Relaxed structures from a DFT study of Al at the Σ13 (31-40)[0001] symmetric tilt grain boundary in hcp Ru

They can include metastable forms and reference structures, such as a clean host or a free molecule. Learned potentials proposed many of the starting structures, and made any amorphous part.

A slab (1 Al and 144 Ru atoms, net moment 3.1 μB), relaxed in r2SCAN with the first 24 atoms held:
145
Lattice="8.5247 0 0 4.2623 9.7498 0 0 0 35.93" pbc="T T F"
Ru 5.33 7.684 16.009
Ru 9.592 7.684 16.009
Ru 3.198 2.045 16.14
Ru 7.461 2.045 16.14
Ru 1.067 0.569 16.972
Ru 5.33 0.569 16.972
Ru 3.198 4.705 17.089
Ru 7.461 4.705 17.089
Ru 5.33 3.214 17.297
Ru 9.592 3.214 17.297
Ru 3.198 7.139 17.406
Ru 7.461 7.139 17.406
Ru 3.198 2.265 18.526
Ru 7.461 2.265 18.526
Ru 5.33 8.091 18.634
Ru 9.592 8.091 18.634
Ru 7.461 9.581 18.842
Ru 11.723 9.581 18.842
Ru 5.33 5.447 18.957
Ru 9.592 5.447 18.957
Ru 3.198 6.922 19.791
Ru 7.461 6.922 19.791
Ru 5.33 2.812 19.922
Ru 9.592 2.812 19.922
Al 11.721 8.846 5.98
Ru 5.377 7.485 6.471
Ru 9.539 7.484 6.471
Ru 3.196 1.691 6.693
Ru 7.461 1.692 6.672
Ru 1.105 0.089 7.033
Ru 5.29 0.09 7.034
Ru 7.46 4.26 7.244
Ru 3.198 4.25 7.253
Ru 5.338 2.836 7.645
Ru 9.58 2.838 7.646
Ru 3.197 6.939 7.849
Ru 7.458 6.926 7.879
Ru 5.32 5.453 8.268
Ru 9.6 5.453 8.269
Ru 7.459 9.55 8.532
Ru 11.722 9.568 8.531
Ru 5.327 8.071 8.964
Ru 9.592 8.071 8.964
Ru 7.46 2.448 9.141
Ru 3.197 2.451 9.135
Ru 1.066 0.965 9.571
Ru 5.329 0.964 9.571
Ru 3.198 5.067 9.768
Ru 7.46 5.075 9.768
Ru 5.331 3.575 10.226
Ru 9.589 3.575 10.226
Ru 7.46 7.685 10.472
Ru 11.723 7.688 10.465
Ru 5.326 6.186 10.861
Ru 9.594 6.186 10.861
Ru 3.198 0.562 11.082
Ru 7.46 0.567 11.087
Ru 5.327 8.824 11.57
Ru 9.592 8.824 11.57
Ru 3.198 3.193 11.775
Ru 7.46 3.191 11.777
Ru 1.067 1.684 12.158
Ru 5.329 1.684 12.158
Ru 3.198 5.81 12.367
Ru 7.46 5.809 12.365
Ru 5.329 4.323 12.871
Ru 9.59 4.323 12.871
Ru 7.46 8.44 13.088
Ru 11.723 8.438 13.09
Ru 5.33 6.935 13.44
Ru 9.591 6.935 13.44
Ru 7.46 1.29 13.649
Ru 3.198 1.291 13.651
Ru 5.33 9.57 14.221
Ru 9.591 9.57 14.22
Ru 3.198 3.932 14.374
Ru 7.46 3.932 14.374
Ru 1.067 2.423 14.728
Ru 5.33 2.423 14.728
Ru 3.198 6.526 14.93
Ru 7.46 6.527 14.93
Ru 5.329 5.077 15.478
Ru 9.592 5.077 15.478
Ru 11.723 9.199 15.749
Ru 7.46 9.199 15.751
Ru 3.198 4.327 20.178
Ru 7.46 4.327 20.178
Ru 1.067 0.204 20.452
Ru 5.329 0.204 20.452
Ru 3.198 1.655 21.001
Ru 7.46 1.655 21.001
Ru 5.33 7.302 21.201
Ru 9.592 7.302 21.202
Ru 7.46 8.809 21.555
Ru 11.722 8.809 21.554
Ru 5.329 4.699 21.71
Ru 9.592 4.699 21.71
Ru 3.198 6.17 22.283
Ru 7.46 6.171 22.283
Ru 1.067 2.063 22.49
Ru 5.329 2.063 22.49
Ru 3.198 3.568 22.841
Ru 7.46 3.568 22.84
Ru 5.329 9.199 23.059
Ru 9.591 9.2 23.059
Ru 3.198 0.938 23.564
Ru 7.46 0.937 23.565
Ru 5.329 6.56 23.779
Ru 9.591 6.56 23.779
Ru 7.46 8.07 24.159
Ru 11.722 8.07 24.159
Ru 5.329 3.954 24.353
Ru 9.591 3.954 24.353
Ru 3.198 5.44 24.853
Ru 7.46 5.44 24.853
Ru 1.067 1.313 25.067
Ru 5.329 1.313 25.067
Ru 3.198 2.816 25.449
Ru 7.46 2.816 25.449
Ru 5.329 8.462 25.707
Ru 9.591 8.462 25.707
Ru 3.198 0.206 26.168
Ru 7.461 0.206 26.167
Ru 5.329 5.846 26.362
Ru 9.592 5.846 26.362
Ru 7.46 7.338 26.79
Ru 11.723 7.339 26.79
Ru 5.328 3.2 26.95
Ru 9.591 3.2 26.95
Ru 3.197 4.67 27.438
Ru 7.46 4.669 27.436
Ru 1.067 0.572 27.659
Ru 5.33 0.572 27.659
Ru 3.196 2.079 28.069
Ru 7.459 2.08 28.069
Ru 5.329 7.712 28.282
Ru 9.591 7.712 28.282
Ru 7.46 9.135 28.684
Ru 11.722 9.136 28.684
Ru 5.33 4.927 28.871
Ru 9.59 4.927 28.871
Ru 3.197 6.566 29.232
Ru 7.46 6.565 29.231
Ru 5.328 2.65 29.432
Ru 9.59 2.65 29.432

A slab (1 Al and 143 Ru atoms, net moment 0.6 μB), relaxed in r2SCAN with the first 24 atoms held:
144
Lattice="8.5247 0 0 4.2623 9.7498 0 0 0 35.93" pbc="T T F"
Ru 5.33 7.684 16.009
Ru 9.592 7.684 16.009
Ru 3.198 2.045 16.14
Ru 7.461 2.045 16.14
Ru 1.067 0.569 16.972
Ru 5.33 0.569 16.972
Ru 3.198 4.705 17.089
Ru 7.461 4.705 17.089
Ru 5.33 3.214 17.297
Ru 9.592 3.214 17.297
Ru 3.198 7.139 17.406
Ru 7.461 7.139 17.406
Ru 3.198 2.265 18.526
Ru 7.461 2.265 18.526
Ru 5.33 8.091 18.634
Ru 9.592 8.091 18.634
Ru 7.461 9.581 18.842
Ru 11.723 9.581 18.842
Ru 5.33 5.447 18.957
Ru 9.592 5.447 18.957
Ru 3.198 6.922 19.791
Ru 7.461 6.922 19.791
Ru 5.33 2.812 19.922
Ru 9.592 2.812 19.922
Ru 5.328 7.522 6.5
Ru 9.59 7.522 6.5
Ru 3.197 1.688 6.7
Ru 7.46 1.688 6.7
Ru 1.067 0.051 7.06
Ru 5.329 0.051 7.06
Ru 3.198 4.258 7.247
Ru 7.46 4.258 7.247
Ru 5.329 2.834 7.649
Ru 9.591 2.834 7.649
Ru 3.196 6.953 7.862
Ru 7.459 6.953 7.862
Ru 5.329 5.445 8.273
Ru 9.592 5.445 8.273
Ru 7.46 9.543 8.494
Ru 11.722 9.543 8.494
Ru 5.329 8.072 8.981
Ru 9.591 8.072 8.981
Ru 3.198 2.462 9.142
Ru 7.46 2.462 9.142
Ru 1.067 0.969 9.569
Ru 5.329 0.969 9.569
Ru 3.198 5.079 9.764
Ru 7.461 5.079 9.764
Ru 5.329 3.585 10.224
Ru 9.591 3.585 10.224
Ru 7.46 7.689 10.482
Ru 11.723 7.689 10.482
Ru 5.329 6.185 10.864
Ru 9.592 6.185 10.864
Ru 3.198 0.563 11.078
Ru 7.46 0.563 11.078
Ru 5.329 8.827 11.578
Ru 9.591 8.827 11.578
Ru 3.198 3.193 11.772
Ru 7.46 3.193 11.772
Ru 1.067 1.683 12.152
Ru 5.329 1.683 12.152
Ru 3.198 5.81 12.367
Ru 7.46 5.81 12.367
Ru 5.329 4.322 12.873
Ru 9.591 4.322 12.873
Ru 7.46 8.441 13.09
Ru 11.722 8.441 13.09
Ru 5.329 6.936 13.441
Ru 9.592 6.936 13.441
Ru 3.198 1.294 13.648
Ru 7.46 1.294 13.648
Ru 5.329 9.572 14.222
Ru 9.592 9.572 14.222
Ru 3.198 3.932 14.377
Ru 7.46 3.932 14.377
Ru 1.067 2.425 14.729
Ru 5.33 2.425 14.73
Ru 3.198 6.528 14.93
Ru 7.46 6.528 14.93
Ru 5.329 5.077 15.479
Ru 9.592 5.077 15.479
Ru 7.461 9.199 15.753
Ru 11.723 9.199 15.753
Ru 3.198 4.327 20.18
Ru 7.46 4.326 20.177
Ru 1.067 0.202 20.455
Ru 5.329 0.203 20.455
Ru 3.198 1.655 21.002
Ru 7.46 1.655 21.003
Ru 5.33 7.301 21.202
Ru 9.592 7.301 21.202
Ru 7.46 8.807 21.556
Ru 11.722 8.807 21.559
Ru 5.329 4.698 21.71
Ru 9.591 4.698 21.71
Ru 3.198 6.17 22.28
Ru 7.46 6.17 22.283
Ru 1.067 2.065 22.491
Ru 5.329 2.065 22.49
Ru 3.198 3.565 22.837
Ru 7.46 3.569 22.841
Ru 5.327 9.201 23.058
Ru 9.593 9.2 23.058
Ru 3.198 0.939 23.563
Ru 7.46 0.937 23.559
Ru 5.332 6.558 23.778
Ru 9.59 6.558 23.779
Ru 7.46 8.072 24.162
Ru 11.722 8.074 24.169
Ru 5.329 3.954 24.355
Ru 9.591 3.954 24.354
Ru 3.198 5.44 24.859
Ru 7.46 5.438 24.855
Ru 1.063 1.308 25.067
Ru 5.333 1.308 25.067
Ru 7.46 2.817 25.447
Ru 3.198 2.813 25.455
Ru 5.33 8.458 25.718
Ru 9.59 8.457 25.718
Ru 3.198 0.205 26.171
Ru 7.46 0.201 26.185
Ru 5.337 5.848 26.365
Ru 9.583 5.848 26.366
Ru 11.722 7.326 26.727
Ru 7.46 7.344 26.794
Ru 5.325 3.196 26.955
Ru 9.595 3.196 26.955
Ru 3.198 4.661 27.39
Ru 7.459 4.665 27.422
Ru 1.073 0.587 27.657
Ru 5.323 0.587 27.657
Ru 3.197 2.069 28.078
Ru 7.46 2.068 28.077
Ru 5.324 7.689 28.294
Ru 9.597 7.689 28.294
Ru 7.46 9.148 28.677
Ru 11.722 9.158 28.683
Ru 5.371 4.934 28.872
Ru 9.549 4.935 28.872
Al 3.198 6.486 29.21
Ru 7.46 6.588 29.236
Ru 5.327 2.646 29.434
Ru 9.593 2.646 29.434

A slab (1 Al and 143 Ru atoms, net moment 3.4 μB), relaxed in r2SCAN with the first 24 atoms held:
144
Lattice="8.5247 0 0 4.2623 9.7498 0 0 0 35.93" pbc="T T F"
Ru 5.33 7.684 16.009
Ru 9.592 7.684 16.009
Ru 3.198 2.045 16.14
Ru 7.461 2.045 16.14
Ru 1.067 0.569 16.972
Ru 5.33 0.569 16.972
Ru 3.198 4.705 17.089
Ru 7.461 4.705 17.089
Ru 5.33 3.214 17.297
Ru 9.592 3.214 17.297
Ru 3.198 7.139 17.406
Ru 7.461 7.139 17.406
Ru 3.198 2.265 18.526
Ru 7.461 2.265 18.526
Ru 5.33 8.091 18.634
Ru 9.592 8.091 18.634
Ru 7.461 9.581 18.842
Ru 11.723 9.581 18.842
Ru 5.33 5.447 18.957
Ru 9.592 5.447 18.957
Ru 3.198 6.922 19.791
Ru 7.461 6.922 19.791
Ru 5.33 2.812 19.922
Ru 9.592 2.812 19.922
Ru 5.329 7.522 6.499
Ru 9.59 7.522 6.499
Ru 3.197 1.688 6.7
Ru 7.46 1.688 6.7
Ru 1.067 0.05 7.06
Ru 5.329 0.05 7.06
Ru 3.198 4.258 7.247
Ru 7.46 4.258 7.247
Ru 5.329 2.834 7.649
Ru 9.591 2.834 7.649
Ru 3.196 6.953 7.862
Ru 7.459 6.952 7.862
Ru 5.329 5.445 8.273
Ru 9.592 5.445 8.273
Ru 7.46 9.542 8.494
Ru 11.722 9.542 8.494
Ru 5.329 8.072 8.981
Ru 9.591 8.072 8.981
Ru 3.198 2.462 9.142
Ru 7.46 2.462 9.142
Ru 1.067 0.969 9.569
Ru 5.329 0.968 9.569
Ru 3.198 5.079 9.764
Ru 7.461 5.079 9.764
Ru 5.329 3.585 10.224
Ru 9.591 3.585 10.224
Ru 7.46 7.688 10.482
Ru 11.723 7.688 10.482
Ru 5.33 6.185 10.864
Ru 9.592 6.185 10.864
Ru 3.198 0.563 11.078
Ru 7.46 0.563 11.078
Ru 5.329 8.826 11.578
Ru 9.591 8.827 11.578
Ru 3.198 3.193 11.772
Ru 7.46 3.193 11.772
Ru 1.067 1.683 12.152
Ru 5.329 1.683 12.152
Ru 3.198 5.81 12.367
Ru 7.46 5.81 12.367
Ru 5.329 4.322 12.872
Ru 9.591 4.322 12.873
Ru 7.46 8.441 13.091
Ru 11.722 8.441 13.09
Ru 5.329 6.936 13.441
Ru 9.592 6.936 13.441
Ru 3.198 1.294 13.648
Ru 7.46 1.293 13.648
Ru 5.329 9.572 14.221
Ru 9.591 9.572 14.221
Ru 3.198 3.932 14.377
Ru 7.46 3.932 14.377
Ru 1.067 2.425 14.729
Ru 5.33 2.424 14.73
Ru 3.198 6.527 14.931
Ru 7.46 6.527 14.931
Ru 5.329 5.077 15.48
Ru 9.592 5.077 15.479
Ru 7.461 9.199 15.752
Ru 11.723 9.199 15.752
Ru 3.197 4.327 20.183
Ru 7.461 4.327 20.183
Ru 1.067 0.204 20.451
Ru 5.329 0.205 20.453
Ru 3.198 1.655 21.001
Ru 7.46 1.654 21.001
Ru 5.329 7.302 21.203
Ru 9.592 7.3 21.204
Ru 7.461 8.809 21.554
Ru 11.721 8.809 21.554
Ru 5.329 4.698 21.709
Ru 9.591 4.696 21.716
Ru 3.198 6.168 22.282
Ru 7.46 6.169 22.283
Ru 1.067 2.063 22.491
Ru 5.329 2.062 22.492
Ru 3.197 3.568 22.838
Ru 7.461 3.568 22.838
Ru 5.329 9.198 23.053
Ru 9.591 9.199 23.062
Ru 3.194 0.938 23.566
Ru 7.463 0.938 23.567
Ru 5.329 6.566 23.779
Ru 9.592 6.563 23.774
Ru 7.458 8.07 24.156
Ru 11.724 8.07 24.156
Ru 9.592 3.944 24.366
Ru 5.329 3.954 24.356
Ru 3.197 5.44 24.854
Ru 7.461 5.439 24.853
Ru 1.067 1.317 25.086
Ru 5.329 1.314 25.068
Ru 3.2 2.82 25.462
Ru 7.458 2.82 25.461
Ru 5.329 8.465 25.7
Ru 9.591 8.462 25.695
Ru 3.201 0.203 26.163
Ru 7.458 0.204 26.164
Ru 5.329 5.842 26.365
Ru 9.591 5.832 26.389
Ru 7.46 7.33 26.788
Ru 11.722 7.329 26.788
Ru 5.329 3.221 26.943
Ru 9.59 3.242 26.922
Ru 3.203 4.688 27.421
Ru 7.454 4.688 27.421
Ru 5.329 0.544 27.664
Ru 1.067 0.555 27.674
Ru 3.245 2.066 28.06
Ru 7.41 2.067 28.061
Ru 5.328 7.722 28.274
Ru 9.591 7.701 28.288
Ru 7.469 9.137 28.67
Ru 11.714 9.137 28.671
Ru 5.329 4.939 28.89
Ru 9.59 5.034 28.902
Ru 3.222 6.577 29.24
Ru 7.434 6.577 29.24
Al 9.59 2.508 29.364
Ru 5.327 2.637 29.434

A slab (144 Ru atoms, net moment 2.6 μB), relaxed in r2SCAN with the first 24 atoms held:
144
Lattice="8.5247 0 0 4.2623 9.7498 0 0 0 35.93" pbc="T T F"
Ru 5.33 7.684 16.009
Ru 9.592 7.684 16.009
Ru 3.198 2.045 16.14
Ru 7.461 2.045 16.14
Ru 1.067 0.569 16.972
Ru 5.33 0.569 16.972
Ru 3.198 4.705 17.089
Ru 7.461 4.705 17.089
Ru 5.33 3.214 17.297
Ru 9.592 3.214 17.297
Ru 3.198 7.139 17.406
Ru 7.461 7.139 17.406
Ru 3.198 2.265 18.526
Ru 7.461 2.265 18.526
Ru 5.33 8.091 18.634
Ru 9.592 8.091 18.634
Ru 7.461 9.581 18.842
Ru 11.723 9.581 18.842
Ru 5.33 5.447 18.957
Ru 9.592 5.447 18.957
Ru 3.198 6.922 19.791
Ru 7.461 6.922 19.791
Ru 5.33 2.812 19.922
Ru 9.592 2.812 19.922
Ru 5.328 7.523 6.499
Ru 9.591 7.523 6.499
Ru 3.197 1.688 6.7
Ru 7.46 1.688 6.7
Ru 1.066 0.05 7.06
Ru 5.33 0.05 7.06
Ru 3.198 4.258 7.247
Ru 7.46 4.258 7.247
Ru 5.329 2.835 7.649
Ru 9.591 2.835 7.649
Ru 3.197 6.953 7.862
Ru 7.459 6.953 7.862
Ru 5.33 5.445 8.273
Ru 9.592 5.445 8.273
Ru 7.46 9.543 8.494
Ru 11.722 9.542 8.495
Ru 5.329 8.072 8.981
Ru 9.591 8.072 8.981
Ru 3.198 2.462 9.142
Ru 7.46 2.461 9.142
Ru 1.067 0.969 9.569
Ru 5.329 0.969 9.569
Ru 3.199 5.079 9.764
Ru 7.461 5.079 9.764
Ru 5.329 3.585 10.224
Ru 9.591 3.585 10.224
Ru 7.461 7.689 10.482
Ru 11.723 7.689 10.482
Ru 5.33 6.186 10.864
Ru 9.592 6.186 10.864
Ru 3.198 0.563 11.079
Ru 7.46 0.563 11.078
Ru 5.329 8.827 11.578
Ru 9.591 8.827 11.578
Ru 3.198 3.193 11.772
Ru 7.46 3.193 11.772
Ru 1.067 1.683 12.152
Ru 5.33 1.683 12.152
Ru 3.198 5.81 12.367
Ru 7.46 5.81 12.367
Ru 5.329 4.322 12.873
Ru 9.591 4.322 12.872
Ru 7.46 8.441 13.09
Ru 11.723 8.441 13.09
Ru 5.329 6.936 13.441
Ru 9.592 6.936 13.441
Ru 3.198 1.294 13.648
Ru 7.46 1.294 13.648
Ru 5.329 9.572 14.221
Ru 9.592 9.572 14.221
Ru 3.198 3.932 14.377
Ru 7.46 3.932 14.377
Ru 1.067 2.425 14.729
Ru 5.33 2.425 14.73
Ru 3.198 6.528 14.931
Ru 7.46 6.528 14.93
Ru 5.329 5.077 15.479
Ru 9.592 5.077 15.479
Ru 7.461 9.199 15.752
Ru 11.723 9.199 15.752
Ru 3.198 4.327 20.178
Ru 7.461 4.327 20.178
Ru 1.067 0.205 20.453
Ru 5.329 0.205 20.453
Ru 3.198 1.655 21.001
Ru 7.46 1.655 21.001
Ru 5.33 7.302 21.201
Ru 9.592 7.302 21.202
Ru 7.46 8.809 21.555
Ru 11.722 8.809 21.554
Ru 5.329 4.699 21.71
Ru 9.592 4.699 21.71
Ru 3.198 6.171 22.283
Ru 7.46 6.171 22.283
Ru 1.067 2.064 22.49
Ru 5.329 2.064 22.49
Ru 3.198 3.568 22.841
Ru 7.46 3.568 22.841
Ru 5.329 9.2 23.059
Ru 9.591 9.2 23.059
Ru 3.198 0.937 23.564
Ru 7.46 0.937 23.564
Ru 5.329 6.56 23.779
Ru 9.592 6.56 23.779
Ru 7.46 8.07 24.16
Ru 11.723 8.07 24.16
Ru 5.329 3.954 24.354
Ru 9.591 3.954 24.354
Ru 3.198 5.44 24.853
Ru 7.46 5.44 24.853
Ru 1.067 1.313 25.067
Ru 5.329 1.313 25.067
Ru 3.198 2.816 25.449
Ru 7.46 2.816 25.449
Ru 5.329 8.462 25.707
Ru 9.591 8.462 25.707
Ru 3.198 0.206 26.168
Ru 7.461 0.206 26.168
Ru 5.329 5.846 26.362
Ru 9.591 5.846 26.362
Ru 7.46 7.339 26.79
Ru 11.723 7.339 26.79
Ru 5.329 3.2 26.95
Ru 9.591 3.2 26.95
Ru 3.197 4.67 27.437
Ru 7.46 4.67 27.437
Ru 1.067 0.573 27.659
Ru 5.329 0.573 27.659
Ru 3.196 2.08 28.069
Ru 7.459 2.08 28.07
Ru 5.329 7.712 28.282
Ru 9.591 7.712 28.282
Ru 7.46 9.136 28.684
Ru 11.722 9.136 28.684
Ru 5.329 4.928 28.871
Ru 9.591 4.928 28.871
Ru 3.197 6.566 29.232
Ru 7.46 6.566 29.232
Ru 5.328 2.65 29.432
Ru 9.591 2.65 29.432
